Relaxed structures from a DFT study of PH3 adsorbed on bare In0.5Ga0.5As(110)

They can include metastable forms and reference structures, such as a clean host or a free molecule. Learned potentials proposed many of the starting structures, and made any amorphous part.

A slab (As30Ga15H3In15P), relaxed in r2SCAN+rVV10 with the first 24 atoms held:
64
Lattice="10.1604 0 0 -0.0606 14.3474 0 0 0 26" pbc="T T F"
As 9.29 2.441 5
As 2.495 7.223 5.001
As 5.863 12.005 5.002
As 2.868 0.101 5.187
As 6.235 4.884 5.186
As 9.6 9.665 5.185
In 0.324 0.246 5.726
In 3.692 5.027 5.726
In 7.057 9.808 5.729
Ga 7.025 2.679 5.833
Ga 0.23 7.46 5.834
Ga 3.598 12.243 5.835
As 5.894 1.146 7.337
In 0.028 3.471 7.277
As 9.26 5.927 7.338
In 3.393 8.253 7.279
As 2.467 10.711 7.339
In 6.761 13.036 7.279
Ga 3.418 1.101 7.382
Ga 6.785 5.884 7.382
Ga -0.008 10.668 7.379
As 2.648 3.445 7.492
As 6.013 8.226 7.495
As 9.381 13.01 7.493
As 5.928 4.77 9.439
As 9.292 9.546 9.434
As 2.5 14.332 9.437
In 6.843 2.312 9.485
As 9.468 2.273 9.532
Ga 3.445 4.694 9.485
In 0.052 7.087 9.489
As 2.676 7.056 9.535
Ga 6.807 9.467 9.49
As 6.045 11.835 9.535
In 3.42 11.874 9.485
Ga 0.015 14.259 9.48
As 2.548 3.541 11.47
As 5.9 8.295 11.481
As 9.266 13.081 11.467
As 6.073 1.024 11.637
Ga 0.09 3.467 11.573
As 9.432 5.803 11.638
Ga 3.435 8.227 11.599
As 2.646 10.579 11.626
Ga 6.801 13.026 11.588
In 3.445 1.084 11.68
In 6.799 5.835 11.708
In 0.021 10.626 11.686
Ga 7.118 2.617 13.146
Ga 0.344 7.386 13.138
Ga 3.707 12.155 13.128
In 0.3 0.25 13.224
In 7.035 9.82 13.237
In 3.571 4.946 13.404
As 9.475 2.596 13.763
As 2.683 7.385 13.781
As 6.046 12.168 13.784
As 6.126 4.654 13.972
As 9.505 9.438 13.963
As 2.709 14.209 13.951
H 2.278 2.307 15.634
P 2.463 3.705 15.605
H 1.229 4.127 16.136
H 3.265 3.847 16.758

A slab (As30Ga15H3In15P), relaxed in r2SCAN+rVV10 with the first 24 atoms held:
64
Lattice="10.1604 0 0 -0.0606 14.3474 0 0 0 26" pbc="T T F"
As 9.29 2.441 5
As 2.495 7.223 5.001
As 5.863 12.005 5.002
As 2.868 0.101 5.187
As 6.235 4.884 5.186
As 9.6 9.665 5.185
In 0.324 0.246 5.726
In 3.692 5.027 5.726
In 7.057 9.808 5.729
Ga 7.025 2.679 5.833
Ga 0.23 7.46 5.834
Ga 3.598 12.243 5.835
As 5.894 1.146 7.337
In 0.028 3.471 7.277
As 9.26 5.927 7.338
In 3.393 8.253 7.279
As 2.467 10.711 7.339
In 6.761 13.036 7.279
Ga 3.418 1.101 7.382
Ga 6.785 5.884 7.382
Ga -0.008 10.668 7.379
As 2.648 3.445 7.492
As 6.013 8.226 7.495
As 9.381 13.01 7.493
As 5.927 4.77 9.436
As 9.293 9.546 9.435
As 2.498 14.333 9.438
In 6.853 2.317 9.479
As 9.476 2.274 9.537
Ga 3.444 4.686 9.487
In 0.046 7.084 9.492
As 2.673 7.05 9.534
Ga 6.808 9.471 9.485
As 6.045 11.835 9.533
In 3.421 11.878 9.481
Ga 0.013 14.257 9.486
As 2.542 3.522 11.482
As 5.904 8.295 11.471
As 9.267 13.09 11.482
As 6.091 1.037 11.611
Ga 0.075 3.45 11.6
As 9.428 5.792 11.64
Ga 3.44 8.235 11.585
As 2.641 10.578 11.621
Ga 6.795 13.042 11.576
In 3.471 1.07 11.68
In 6.798 5.827 11.707
In 0.015 10.633 11.686
Ga 0.333 7.378 13.133
Ga 3.698 12.153 13.123
In 0.305 0.268 13.24
In 7.043 9.809 13.23
Ga 7.074 2.464 13.349
In 3.674 5.038 13.254
As 9.495 2.607 13.789
As 2.676 7.387 13.78
As 6.039 12.153 13.764
As 2.713 14.203 13.948
As 6.137 4.658 13.977
As 9.51 9.436 13.964
P 6.426 1.278 15.444
H 5.09 0.852 15.601
H 7.113 0.132 15.89
H 6.569 2.109 16.573

A slab (As30Ga15H3In15P), relaxed in r2SCAN+rVV10 with the first 24 atoms held:
64
Lattice="10.1604 0 0 -0.0606 14.3474 0 0 0 26" pbc="T T F"
As 9.29 2.441 5
As 2.495 7.223 5.001
As 5.863 12.005 5.002
As 2.868 0.101 5.187
As 6.235 4.884 5.186
As 9.6 9.665 5.185
In 0.324 0.246 5.726
In 3.692 5.027 5.726
In 7.057 9.808 5.729
Ga 7.025 2.679 5.833
Ga 0.23 7.46 5.834
Ga 3.598 12.243 5.835
As 5.894 1.146 7.337
In 0.028 3.471 7.277
As 9.26 5.927 7.338
In 3.393 8.253 7.279
As 2.467 10.711 7.339
In 6.761 13.036 7.279
Ga 3.418 1.101 7.382
Ga 6.785 5.884 7.382
Ga -0.008 10.668 7.379
As 2.648 3.445 7.492
As 6.013 8.226 7.495
As 9.381 13.01 7.493
As 5.926 4.763 9.435
As 9.293 9.552 9.434
As 2.5 14.335 9.44
In 6.846 2.303 9.489
As 9.47 2.275 9.533
Ga 3.441 4.684 9.488
In 0.052 7.095 9.482
As 2.676 7.052 9.535
Ga 6.808 9.477 9.481
As 6.04 11.84 9.534
In 3.415 11.877 9.487
Ga 0.017 14.26 9.486
As 2.532 3.513 11.478
As 5.897 8.3 11.467
As 9.279 13.105 11.472
As 6.066 1.022 11.64
Ga 0.068 3.45 11.595
As 9.44 5.801 11.625
Ga 3.432 8.242 11.588
As 2.644 10.588 11.638
Ga 6.821 13.033 11.575
In 3.434 1.053 11.708
In 6.815 5.846 11.686
In 0.015 10.648 11.682
Ga 7.138 2.606 13.139
Ga 0.337 7.376 13.13
Ga 3.689 12.181 13.145
In 3.667 5.038 13.233
In 7.032 9.814 13.225
In 0.207 0.169 13.396
As 9.478 2.608 13.776
As 2.677 7.384 13.783
As 6.045 12.159 13.764
As 6.137 4.658 13.962
As 9.5 9.43 13.954
As 2.698 14.22 13.973
P 9.173 13.357 15.625
H 9.073 11.957 15.772
H 7.883 13.736 16.045
H 9.89 13.654 16.806
